Relaxed surfaces of HfTa5C6 (C2/m)

Miller indices refer to the conventional cell with roughly a = 5.5 Å, b = 9.6 Å, c = 5.5 Å, beta = 109.6°. A slab's termination, or an adsorbate's site, needn't be the most stable one. Unless it was free, the lattice is the bulk crystal's, which may come from another functional.

A (10-1) slab with F added as an adsorbate (24 C, 1 F, 4 Hf and 20 Ta atoms), relaxed in RPBE with the first 24 atoms held:
49
Lattice="6.3939 0 0 0 9.5898 0 0 0 21.8179" pbc="T T F"
C 3.199 0 6.211
C 6.392 0 6.217
C 0.027 3.165 6.226
C 3.167 3.167 6.224
C 0.027 6.424 6.226
C 3.167 6.423 6.224
Hf 4.795 4.795 6.291
Ta 1.593 1.588 6.431
Ta 4.798 1.586 6.425
Ta 1.602 4.795 6.4
Ta 1.593 8.002 6.431
Ta 4.798 8.004 6.425
C 1.58 1.617 8.496
C 4.813 1.608 8.497
C 1.606 4.795 8.455
C 4.791 4.795 8.474
C 1.58 7.973 8.496
C 4.813 7.982 8.497
Hf 3.198 0 8.602
Ta 6.389 0 8.592
Ta 3.223 3.209 8.59
Ta 6.37 3.214 8.597
Ta 3.223 6.381 8.59
Ta 6.37 6.376 8.597
Ta 4.851 1.548 10.741
Hf 1.6 4.795 10.712
Ta 4.808 4.795 10.725
Ta 4.851 8.042 10.741
Ta 1.544 1.548 10.751
C 3.221 3.177 10.822
C 6.379 3.187 10.827
C 3.221 6.413 10.822
C 6.379 6.403 10.828
Ta 1.543 8.042 10.751
C 0.005 0 10.876
C 3.193 0 10.863
Ta 3.197 0 12.921
Ta 0.002 3.213 12.896
Ta 3.206 3.207 12.882
Ta 0.002 6.377 12.897
Ta 3.205 6.383 12.882
C 1.638 1.63 13.071
C 4.767 1.633 13.072
C 1.603 4.795 13.097
C 4.799 4.795 13.087
C 1.638 7.96 13.071
C 4.767 7.956 13.072
Hf 0.003 0 13.412
F 0 -0.001 15.358

A (10-1) slab with F added as an adsorbate (24 C, 1 F, 4 Hf and 20 Ta atoms), relaxed in RPBE with the first 24 atoms held:
49
Lattice="6.3939 0 0 0 9.5898 0 0 0 21.8179" pbc="T T F"
C 3.199 0 6.211
C 6.392 0 6.217
C 0.027 3.165 6.226
C 3.167 3.167 6.224
C 0.027 6.424 6.226
C 3.167 6.423 6.224
Hf 4.795 4.795 6.291
Ta 1.593 1.588 6.431
Ta 4.798 1.586 6.425
Ta 1.602 4.795 6.4
Ta 1.593 8.002 6.431
Ta 4.798 8.004 6.425
C 1.58 1.617 8.496
C 4.813 1.608 8.497
C 1.606 4.795 8.455
C 4.791 4.795 8.474
C 1.58 7.973 8.496
C 4.813 7.982 8.497
Hf 3.198 0 8.602
Ta 6.389 0 8.592
Ta 3.223 3.209 8.59
Ta 6.37 3.214 8.597
Ta 3.223 6.381 8.59
Ta 6.37 6.376 8.597
Ta 4.791 1.603 10.742
Hf 1.618 4.77 10.735
Ta 4.772 4.752 10.745
Ta 1.585 8.008 10.725
Ta 4.808 8.006 10.717
C 0.008 0.002 10.837
Ta 1.615 1.616 10.754
C 6.378 3.182 10.831
C 3.218 6.404 10.83
C 6.375 6.399 10.82
C 3.218 3.177 10.854
C 3.193 9.589 10.868
Ta 6.388 3.212 12.906
Ta 0.002 6.386 12.881
Ta 3.201 6.386 12.895
Ta 3.195 9.579 12.925
Hf 0 9.585 13.017
C 1.618 1.616 13.068
C 4.776 1.618 13.066
C 1.579 4.808 13.095
C 4.807 4.805 13.073
C 1.628 7.962 13.089
C 4.768 7.96 13.085
Ta 3.195 3.208 13.191
F 3.201 3.218 15.123

A (10-1) slab (24 C, 4 Hf and 20 Ta atoms), relaxed in RPBE with the first 24 atoms held:
48
Lattice="6.3939 0 0 0 9.5898 0 0 0 21.8179" pbc="T T F"
C 3.199 0 6.211
C 6.392 0 6.217
C 0.027 3.165 6.226
C 3.167 3.167 6.224
C 0.027 6.424 6.226
C 3.167 6.423 6.224
Hf 4.795 4.795 6.291
Ta 1.593 1.588 6.431
Ta 4.798 1.586 6.425
Ta 1.602 4.795 6.4
Ta 1.593 8.002 6.431
Ta 4.798 8.004 6.425
C 1.58 1.617 8.496
C 4.813 1.608 8.497
C 1.606 4.795 8.455
C 4.791 4.795 8.474
C 1.58 7.973 8.496
C 4.813 7.982 8.497
Hf 3.198 0 8.602
Ta 6.389 0 8.592
Ta 3.223 3.209 8.59
Ta 6.37 3.214 8.597
Ta 3.223 6.381 8.59
Ta 6.37 6.376 8.597
Ta 1.576 1.583 10.733
Ta 4.818 1.579 10.724
Hf 1.598 4.795 10.717
Ta 4.801 4.795 10.73
Ta 1.576 8.007 10.733
Ta 4.817 8.01 10.724
C 0.005 0 10.845
C 3.217 3.178 10.824
C 6.377 3.187 10.823
C 3.217 6.412 10.825
C 6.377 6.403 10.824
C 3.192 0 10.865
Ta 3.195 0 12.922
Ta 3.203 3.208 12.889
Ta 6.392 3.208 12.895
Ta 3.202 6.382 12.89
Ta 6.392 6.382 12.896
Hf 0.001 0 13.031
C 1.628 1.628 13.096
C 4.769 1.629 13.095
C 1.598 4.795 13.111
C 4.799 4.795 13.106
C 1.628 7.962 13.096
C 4.769 7.96 13.095
